Relaxed structures: F-43m ZnSe(110) on Pnma ThSe2(001)

6 cells of ZnSe(110) on 4 of ThSe2(001), with [1-10] along [100]; the film is strained by +4.7% and −4.7% in the plane and −0.5% along its normal. The learned potential PET-MAD placed the film on the substrate, for up to three pairs of terminations. DFT then relaxed up to 6 Å on each side of the interface, with the rest of the substrate held and the rest of the film rigid, and the same atoms of each slab alone.

The interface (140 Se, 40 Th and 60 Zn atoms), relaxed in r2SCAN+rVV10:
240
Lattice="0 7.6107 0 -17.7296 0 0 0 0 56" pbc="T T F"
Se -14.403 3.442 7.038
Se -9.97 3.442 7.038
Se -5.538 3.442 7.038
Se -1.105 3.442 7.038
Th -16.622 1.973 8.082
Th -12.189 1.973 8.082
Th -7.757 1.973 8.082
Th -3.324 1.973 8.082
Se -16.617 6.498 8.053
Se -12.185 6.498 8.053
Se -7.753 6.498 8.053
Se -3.32 6.498 8.053
Se -14.404 1.009 9.675
Se -9.971 1.009 9.675
Se -5.539 1.009 9.675
Se -1.106 1.009 9.675
Th -14.4 5.761 9.912
Th -9.967 5.761 9.912
Th -5.535 5.761 9.912
Th -1.102 5.761 9.912
Se -16.616 3.664 10.445
Se -12.184 3.664 10.445
Se -7.751 3.664 10.445
Se -3.319 3.664 10.445
Se -16.623 7.392 12.01
Se -12.191 7.392 12.01
Se -7.758 7.392 12.01
Se -3.326 7.392 12.01
Th -14.405 1.916 12.401
Th -9.973 1.916 12.401
Th -5.54 1.916 12.401
Th -1.108 1.916 12.401
Se -14.405 4.873 12.864
Se -9.973 4.873 12.864
Se -5.54 4.873 12.864
Se -1.108 4.873 12.864
Se -16.622 2.737 14.141
Se -12.189 2.737 14.141
Se -7.757 2.737 14.141
Se -3.324 2.737 14.141
Th -16.622 5.694 14.604
Th -12.189 5.694 14.604
Th -7.757 5.694 14.604
Th -3.324 5.694 14.604
Se -14.405 0.219 14.995
Se -9.973 0.219 14.995
Se -5.54 0.219 14.995
Se -1.108 0.219 14.995
Se -14.405 4.024 16.553
Se -9.973 4.024 16.553
Se -5.54 4.024 16.553
Se -1.108 4.024 16.553
Th -16.622 1.889 16.944
Th -12.189 1.889 16.944
Th -7.757 1.889 16.944
Th -3.324 1.889 16.944
Se -16.622 6.543 17.407
Se -12.189 6.543 17.407
Se -7.757 6.543 17.407
Se -3.324 6.543 17.407
Se -14.405 1.068 18.684
Se -9.973 1.068 18.684
Se -5.54 1.068 18.684
Se -1.108 1.068 18.684
Th -14.405 5.722 19.146
Th -9.973 5.722 19.146
Th -5.54 5.722 19.146
Th -1.108 5.722 19.146
Se -16.622 3.587 19.538
Se -12.189 3.587 19.538
Se -7.757 3.587 19.538
Se -3.324 3.587 19.538
Se -16.622 7.392 21.096
Se -12.189 7.392 21.096
Se -7.757 7.392 21.096
Se -3.324 7.392 21.096
Th -14.405 1.916 21.487
Th -9.973 1.916 21.487
Th -5.54 1.916 21.487
Th -1.108 1.916 21.487
Se -14.405 4.873 21.949
Se -9.973 4.873 21.949
Se -5.54 4.873 21.949
Se -1.108 4.873 21.949
Se -16.622 2.737 23.227
Se -12.189 2.737 23.227
Se -7.757 2.737 23.227
Se -3.324 2.737 23.227
Th -16.622 5.694 23.689
Th -12.189 5.694 23.689
Th -7.757 5.694 23.689
Th -3.324 5.694 23.689
Se -5.518 0.238 24.049
Se -14.396 0.221 24.087
Se -10.024 0.222 24.09
Se -1.09 0.227 24.09
Se -5.583 4.009 25.543
Se -9.993 4.039 25.586
Se -1.121 4.035 25.584
Se -14.408 3.947 25.683
Th -12.232 1.762 26.022
Th -16.648 1.84 26.123
Th -3.304 1.933 26.106
Th -7.836 2.031 26.182
Se -3.425 6.689 26.394
Se -7.653 6.76 26.402
Se -12.216 6.52 26.457
Se -16.645 6.571 26.465
Se -14.402 1.083 27.89
Se -10.072 1.15 27.907
Se -1.117 1.085 27.955
Th -5.545 5.637 28.019
Th -9.875 5.808 28.001
Th -1.258 5.764 28.026
Th -14.422 5.718 28.115
Se -3.41 3.805 28.341
Se -5.536 0.918 28.494
Se -7.704 3.881 28.478
Se -16.822 3.982 28.729
Se -12.05 4.203 29.078
Zn -4.523 0.708 30.773
Se -2.982 6.268 30.766
Se -9.084 6.116 30.916
Se -8.969 2.327 31.037
Se -14.645 2.348 31.067
Se -2.756 2.278 31.091
Zn -10.577 4.098 31.098
Se -14.882 6.144 31.053
Zn -16.266 4.086 31.159
Zn -4.04 4.194 31.399
Zn -10.235 0.475 31.584
Zn -16.017 0.566 31.596
Se -5.981 0.462 32.815
Zn -7.548 2.345 32.948
Se -5.976 4.253 32.885
Zn -7.491 6.169 32.863
Zn -1.669 6.155 32.891
Se -0.14 4.244 32.979
Zn -13.426 6.094 33.029
Se -12.002 0.431 33.142
Se -0.115 0.414 33.085
Zn -13.469 2.384 33.124
Se -11.921 4.235 33.1
Zn -1.637 2.31 33.164
Zn -4.641 0.423 34.9
Se -8.901 6.154 34.915
Se -3.065 6.16 34.923
Zn -16.378 0.405 35.039
Zn -10.441 0.429 35.032
Se -8.936 2.345 34.991
Zn -16.442 4.262 34.964
Zn -10.431 4.261 35.021
Zn -4.616 4.277 34.957
Se -14.884 6.122 34.993
Se -3.131 2.342 35.057
Se -14.937 2.351 35.053
Se -11.932 0.439 36.962
Se -6.022 0.439 36.962
Se -0.112 0.439 36.962
Zn -13.449 2.342 36.962
Zn -7.539 2.342 36.962
Zn -1.629 2.342 36.962
Se -11.932 4.245 36.962
Se -6.022 4.245 36.962
Se -0.112 4.245 36.962
Zn -13.449 6.147 36.962
Zn -7.539 6.147 36.962
Zn -1.629 6.147 36.962
Zn -16.404 0.439 38.947
Zn -10.494 0.439 38.947
Zn -4.584 0.439 38.947
Se -14.887 2.342 38.947
Se -8.977 2.342 38.947
Se -3.067 2.342 38.947
Zn -16.404 4.245 38.947
Zn -10.494 4.245 38.947
Zn -4.584 4.245 38.947
Se -14.887 6.147 38.947
Se -8.977 6.147 38.947
Se -3.067 6.147 38.947
Se -11.932 0.439 40.931
Se -6.022 0.439 40.931
Se -0.112 0.439 40.931
Zn -13.449 2.342 40.932
Zn -7.539 2.342 40.932
Zn -1.629 2.342 40.932
Se -11.932 4.245 40.931
Se -6.022 4.245 40.931
Se -0.112 4.245 40.931
Zn -13.449 6.147 40.932
Zn -7.539 6.147 40.932
Zn -1.629 6.147 40.932
Zn -16.404 0.439 42.917
Zn -10.494 0.439 42.917
Zn -4.584 0.439 42.917
Se -14.887 2.342 42.916
Se -8.977 2.342 42.916
Se -3.067 2.342 42.916
Zn -16.404 4.245 42.917
Zn -10.494 4.245 42.917
Zn -4.584 4.245 42.917
Se -14.887 6.147 42.916
Se -8.977 6.147 42.916
Se -3.067 6.147 42.916
Se -11.916 0.444 44.909
Se -6.007 0.444 44.909
Se -0.097 0.444 44.909
Zn -13.437 2.346 44.865
Zn -7.527 2.346 44.865
Zn -1.617 2.346 44.865
Se -11.916 4.249 44.909
Se -6.007 4.249 44.909
Se -0.097 4.249 44.909
Zn -13.437 6.152 44.865
Zn -7.527 6.152 44.865
Zn -1.617 6.152 44.865
Se -14.897 2.349 46.842
Se -8.988 2.349 46.842
Se -3.078 2.349 46.842
Se -14.897 6.154 46.842
Se -8.988 6.154 46.842
Se -3.078 6.154 46.842
Zn -16.42 0.446 46.957
Zn -10.511 0.446 46.957
Zn -4.601 0.446 46.957
Zn -16.42 4.252 46.957
Zn -10.511 4.252 46.957
Zn -4.601 4.252 46.957
Zn -13.037 2.348 48.327
Zn -7.127 2.348 48.327
Zn -1.217 2.348 48.327
Zn -13.037 6.154 48.327
Zn -7.127 6.154 48.327
Zn -1.217 6.154 48.327
Se -11.825 0.445 48.994
Se -5.915 0.445 48.994
Se -0.005 0.445 48.994
Se -11.825 4.25 48.994
Se -5.915 4.25 48.994
Se -0.005 4.25 48.994

The strained slab of F-43m ZnSe(110) alone (60 Se and 60 Zn atoms), relaxed in r2SCAN+rVV10:
120
Lattice="0 7.6107 0 -17.7296 0 0 0 0 32" pbc="T T F"
Se -14.801 2.339 6.945
Se -8.89 2.338 6.946
Se -2.981 2.339 6.944
Se -14.801 6.144 6.945
Se -8.89 6.144 6.945
Se -2.98 6.145 6.947
Zn -16.011 0.437 7.612
Zn -10.1 0.436 7.613
Zn -4.19 0.437 7.612
Zn -16.01 4.242 7.613
Zn -10.099 4.241 7.613
Zn -4.19 4.243 7.613
Zn -13.486 2.339 8.981
Zn -7.575 2.339 8.982
Zn -1.666 2.34 8.98
Zn -13.486 6.145 8.982
Zn -7.576 6.145 8.983
Zn -1.666 6.145 8.984
Se -11.963 0.437 9.098
Se -6.052 0.436 9.097
Se -0.144 0.437 9.096
Se -11.964 4.241 9.098
Se -6.053 4.241 9.098
Se -0.143 4.241 9.097
Se -14.893 2.337 11.029
Se -8.983 2.336 11.03
Se -3.073 2.336 11.028
Se -14.894 6.142 11.029
Se -8.983 6.141 11.03
Se -3.073 6.142 11.03
Zn -16.414 0.435 11.075
Zn -10.504 0.434 11.076
Zn -4.594 0.434 11.075
Zn -16.414 4.239 11.076
Zn -10.504 4.239 11.075
Zn -4.594 4.239 11.075
Se -11.957 0.429 13.024
Se -6.047 0.429 13.024
Se -0.137 0.429 13.024
Zn -13.474 2.332 13.024
Zn -7.564 2.332 13.024
Zn -1.655 2.332 13.024
Se -11.957 4.235 13.024
Se -6.047 4.235 13.024
Se -0.137 4.235 13.024
Zn -13.474 6.137 13.024
Zn -7.564 6.137 13.024
Zn -1.655 6.137 13.024
Zn -16.429 0.429 15.009
Zn -10.519 0.429 15.009
Zn -4.61 0.429 15.009
Se -14.912 2.332 15.008
Se -9.002 2.332 15.008
Se -3.092 2.332 15.008
Zn -16.429 4.235 15.009
Zn -10.519 4.235 15.009
Zn -4.61 4.235 15.009
Se -14.912 6.138 15.008
Se -9.002 6.138 15.008
Se -3.092 6.138 15.008
Se -11.957 0.429 16.994
Se -6.047 0.429 16.994
Se -0.137 0.429 16.994
Zn -13.474 2.332 16.994
Zn -7.564 2.332 16.994
Zn -1.655 2.332 16.994
Se -11.957 4.235 16.994
Se -6.047 4.235 16.994
Se -0.137 4.235 16.994
Zn -13.474 6.137 16.994
Zn -7.564 6.137 16.994
Zn -1.655 6.137 16.994
Zn -16.429 0.429 18.979
Zn -10.519 0.429 18.979
Zn -4.61 0.429 18.979
Se -14.912 2.332 18.979
Se -9.002 2.332 18.979
Se -3.092 2.332 18.979
Zn -16.429 4.235 18.979
Zn -10.519 4.235 18.979
Zn -4.61 4.235 18.979
Se -14.912 6.138 18.979
Se -9.002 6.138 18.979
Se -3.092 6.138 18.979
Zn -13.462 2.337 20.927
Zn -7.553 2.337 20.927
Zn -1.643 2.337 20.927
Zn -13.462 6.142 20.927
Zn -7.553 6.142 20.927
Zn -1.643 6.142 20.927
Se -11.942 0.434 20.971
Se -6.032 0.434 20.971
Se -0.122 0.434 20.971
Se -11.942 4.239 20.971
Se -6.032 4.239 20.971
Se -0.122 4.239 20.971
Se -14.923 2.339 22.904
Se -9.013 2.339 22.904
Se -3.103 2.339 22.904
Se -14.923 6.144 22.904
Se -9.013 6.144 22.904
Se -3.103 6.144 22.904
Zn -16.446 0.437 23.019
Zn -10.536 0.437 23.019
Zn -4.626 0.437 23.019
Zn -16.446 4.242 23.019
Zn -10.536 4.242 23.019
Zn -4.626 4.242 23.019
Zn -13.062 2.338 24.389
Zn -7.152 2.338 24.389
Zn -1.242 2.338 24.389
Zn -13.062 6.144 24.389
Zn -7.152 6.144 24.389
Zn -1.242 6.144 24.389
Se -11.85 0.435 25.056
Se -5.941 0.435 25.056
Se -0.031 0.435 25.056
Se -11.85 4.24 25.056
Se -5.941 4.24 25.056
Se -0.031 4.24 25.056
